Relaxed structures: P42/mnm RuO2(100) on C2/m HgCdO2(11-1)

5 cells of RuO2(100) on 3 of HgCdO2(11-1), with [01-2] along [101]; the film is strained by +1.0% and −1.5% in the plane and +0.1% along its normal. The learned potential PET-MAD placed the film on the substrate, for up to three pairs of terminations. DFT then relaxed up to 6 Å on each side of the interface, with the rest of the substrate held and the rest of the film rigid, and the same atoms of each slab alone.

The interface (24 Cd, 24 Hg, 108 O and 30 Ru atoms), relaxed in r2SCAN+rVV10:
186
Lattice="-3.8168 6.6349 0 -6.5992 -6.6349 0 0 0 50.4" pbc="T T F"
O -8.228 -1.385 7.546
O -4.756 -1.385 7.546
O -5.101 5.25 7.546
Hg -8.377 0.54 7.918
Hg -4.905 0.54 7.918
Hg -1.433 0.54 7.918
Cd -6.479 -2.683 8.045
Cd -3.007 -2.683 8.045
Cd -3.352 3.952 8.045
O -4.721 -4.164 8.352
O -5.066 2.471 8.352
O -1.594 2.471 8.352
O -6.471 -2.492 10.318
O -2.999 -2.492 10.318
O -3.344 4.143 10.318
Cd -4.738 -3.922 10.714
Cd -5.083 2.713 10.714
Cd -1.611 2.713 10.714
Hg -6.645 -0.592 10.788
Hg -3.173 -0.592 10.788
Hg -3.518 6.043 10.788
O -6.475 -5.328 11.255
O -6.82 1.307 11.255
O -3.348 1.307 11.255
O -8.208 -3.569 12.989
O -4.736 -3.569 12.989
O -5.081 3.066 12.989
Cd -6.47 -4.984 13.553
Hg -8.379 -1.667 13.553
Hg -4.907 -1.667 13.553
Cd -6.815 1.651 13.553
Cd -3.343 1.651 13.553
Hg -5.252 4.968 13.553
O -8.549 0.236 14.116
O -5.077 0.236 14.116
O -1.605 0.236 14.116
O -6.463 -4.563 15.822
O -6.808 2.072 15.822
O -3.336 2.072 15.822
Hg -6.634 -2.66 16.386
Hg -3.162 -2.66 16.386
Cd -8.542 0.657 16.386
Cd -5.07 0.657 16.386
Cd -1.598 0.657 16.386
Hg -3.507 3.974 16.386
O -6.804 -0.758 16.949
O -3.333 -0.758 16.949
O -3.677 5.877 16.949
O -8.536 1.078 18.655
O -5.064 1.078 18.655
O -1.592 1.078 18.655
Hg -4.889 -3.654 19.218
Cd -6.798 -0.337 19.218
Cd -3.326 -0.337 19.218
Hg -5.234 2.981 19.218
Hg -1.762 2.981 19.218
Cd -3.671 6.298 19.218
O -8.532 -1.751 19.781
O -5.06 -1.751 19.781
O -5.405 4.883 19.781
O -10.263 0.085 21.487
O -6.791 0.085 21.487
O -3.319 0.085 21.487
Hg -6.617 -4.648 22.051
Cd -8.525 -1.33 22.051
Cd -5.053 -1.33 22.051
Cd -1.581 -1.33 22.051
Hg -6.961 1.987 22.051
Hg -3.489 1.987 22.051
O -6.787 -2.745 22.614
O -3.315 -2.745 22.614
O -3.66 3.89 22.614
O -5.07 -0.954 24.316
O -1.505 -0.961 24.305
O -8.503 -0.928 24.349
Cd -3.291 -2.315 24.837
Hg -5.213 0.939 24.841
Cd -6.804 -2.361 24.88
Hg -1.688 0.888 24.945
Hg -8.695 0.974 24.896
Cd -3.598 4.242 24.863
O -5.363 2.849 25.32
O -5.075 -3.745 25.359
O -1.861 2.763 25.546
O -3.172 -1.687 27.016
O -3.534 4.407 27.124
O -6.765 -2.001 27.231
Hg -7.043 0.016 27.47
Cd -4.906 -3.106 27.568
Cd -5.47 3.203 27.552
Cd -1.825 3.147 27.738
O -7.282 1.974 27.838
Hg -3.718 0.025 27.977
Hg -4.245 6.044 27.969
O -1.5 0.912 28.71
O -4.393 1.709 28.904
O -4.313 -1.643 29.644
O -7.021 -0.134 29.838
O -5.162 4.022 29.752
O -5.869 -5.197 29.881
O -2.1 3.045 29.899
Ru -1.091 1.441 30.584
Ru -3.942 2.655 30.553
Ru -3.019 -2.668 30.718
Ru -5.885 -1.378 30.77
Ru -8.671 0.078 30.764
O -2.905 1.15 31.383
O -3.921 6.481 31.417
O -5.755 2.487 31.456
O -4.811 -2.84 31.599
O -7.688 -1.457 31.612
O -2.435 -1.474 32.027
O -5.279 -0.13 32.029
O -3.44 3.793 32.039
O -7.185 -4.15 32.111
O -8.141 1.2 32.14
Ru -8.259 -2.706 32.928
Ru -3.483 -0.01 32.865
Ru -6.322 1.307 32.912
Ru -4.472 5.274 32.864
Ru -5.401 -4.022 32.966
O -1.711 0.1 33.747
O -6.459 -2.588 33.816
O -9.321 -1.249 33.784
O -4.53 1.426 33.755
O -7.389 2.729 33.802
O -5.962 -5.245 34.314
O -4.069 -1.23 34.256
O -6.914 0.08 34.284
O -2.214 2.722 34.299
O -5.047 4.071 34.27
Ru -3.001 -2.656 35.154
Ru -5.849 -1.333 35.156
Ru -8.704 -0.021 35.165
Ru -1.142 1.303 35.168
Ru -3.981 2.645 35.162
O -4.783 -2.747 36.062
O -7.629 -1.42 36.062
O -2.907 1.234 36.062
O -5.753 2.561 36.062
O -3.877 6.541 36.062
O -7.144 -4.068 36.478
O -2.421 -1.414 36.478
O -5.268 -0.087 36.478
O -8.114 1.24 36.478
O -3.391 3.894 36.478
Ru -5.378 -4.015 37.391
Ru -8.225 -2.688 37.391
Ru -3.502 -0.034 37.391
Ru -6.348 1.293 37.391
Ru -4.472 5.274 37.391
O -6.451 -2.598 38.269
O -9.297 -1.271 38.269
O -1.728 0.056 38.269
O -4.574 1.383 38.269
O -7.421 2.71 38.269
O -5.966 -5.251 38.76
O -4.09 -1.27 38.76
O -6.936 0.057 38.76
O -2.213 2.711 38.76
O -5.06 4.038 38.76
Ru -3.023 -2.697 39.641
Ru -5.87 -1.371 39.641
Ru -8.717 -0.044 39.641
Ru -1.147 1.283 39.641
Ru -3.994 2.61 39.641
O -4.806 -2.8 40.513
O -7.652 -1.473 40.513
O -2.929 1.181 40.513
O -5.776 2.508 40.513
O -3.9 6.489 40.513
O -7.18 -4.151 41.044
O -2.457 -1.497 41.044
O -5.303 -0.17 41.044
O -8.15 1.157 41.044
O -3.427 3.811 41.044
Ru -5.352 -3.948 41.896
Ru -8.198 -2.621 41.896
Ru -3.475 0.033 41.896
Ru -6.322 1.36 41.896
Ru -4.446 5.341 41.896
O -6.533 -2.765 42.809
O -9.379 -1.438 42.809
O -1.81 -0.111 42.809
O -4.657 1.216 42.809
O -7.503 2.543 42.809

The strained slab of P42/mnm RuO2(100) alone (60 O and 30 Ru atoms), relaxed in r2SCAN+rVV10:
90
Lattice="-3.8168 6.6349 0 -6.5992 -6.6349 0 0 0 26.88" pbc="T T F"
O -6.023 -5.447 6.896
O -4.147 -1.466 6.896
O -6.994 -0.139 6.896
O -2.271 2.515 6.896
O -5.117 3.842 6.896
Ru -2.959 -2.628 7.825
Ru -5.806 -1.301 7.825
Ru -8.653 0.025 7.825
Ru -1.083 1.353 7.825
Ru -3.93 2.68 7.825
O -4.793 -2.836 8.675
O -7.639 -1.509 8.674
O -2.916 1.145 8.674
O -5.763 2.472 8.674
O -3.887 6.453 8.674
O -7.141 -4.138 9.22
O -2.419 -1.484 9.22
O -5.265 -0.157 9.22
O -8.111 1.17 9.22
O -3.389 3.824 9.22
Ru -5.356 -4.028 10.076
Ru -8.202 -2.701 10.076
Ru -3.479 -0.047 10.076
Ru -6.326 1.28 10.076
Ru -4.449 5.261 10.076
O -6.415 -2.59 10.95
O -9.262 -1.264 10.951
O -1.692 0.063 10.951
O -4.539 1.391 10.95
O -7.385 2.718 10.95
O -5.929 -5.245 11.449
O -4.052 -1.265 11.449
O -6.899 0.063 11.449
O -2.176 2.717 11.449
O -5.023 4.044 11.449
Ru -2.982 -2.682 12.331
Ru -5.829 -1.355 12.331
Ru -8.675 -0.028 12.331
Ru -1.106 1.299 12.331
Ru -3.953 2.626 12.331
O -4.756 -2.763 13.23
O -7.603 -1.436 13.23
O -2.88 1.218 13.23
O -5.727 2.545 13.23
O -3.85 6.526 13.23
O -7.117 -4.084 13.646
O -2.394 -1.43 13.646
O -5.241 -0.103 13.646
O -8.088 1.224 13.646
O -3.365 3.878 13.646
Ru -5.352 -4.03 14.559
Ru -8.198 -2.704 14.559
Ru -3.475 -0.05 14.559
Ru -6.322 1.277 14.559
Ru -4.446 5.258 14.559
O -6.424 -2.614 15.437
O -9.271 -1.287 15.437
O -1.701 0.04 15.437
O -4.548 1.367 15.437
O -7.394 2.694 15.437
O -5.939 -5.267 15.928
O -4.063 -1.286 15.928
O -6.91 0.041 15.928
O -2.187 2.695 15.928
O -5.033 4.022 15.928
Ru -2.997 -2.713 16.809
Ru -5.844 -1.387 16.809
Ru -8.69 -0.06 16.809
Ru -1.121 1.267 16.809
Ru -3.967 2.594 16.809
O -4.779 -2.816 17.681
O -7.626 -1.489 17.681
O -2.903 1.165 17.681
O -5.749 2.492 17.681
O -3.873 6.473 17.681
O -7.153 -4.167 18.212
O -2.43 -1.513 18.212
O -5.277 -0.186 18.212
O -8.123 1.141 18.212
O -3.401 3.795 18.212
Ru -5.325 -3.963 19.064
Ru -8.172 -2.637 19.064
Ru -3.449 0.017 19.064
Ru -6.295 1.344 19.064
Ru -4.419 5.325 19.064
O -6.506 -2.781 19.977
O -9.353 -1.454 19.977
O -1.784 -0.127 19.977
O -4.63 1.2 19.977
O -7.477 2.527 19.977
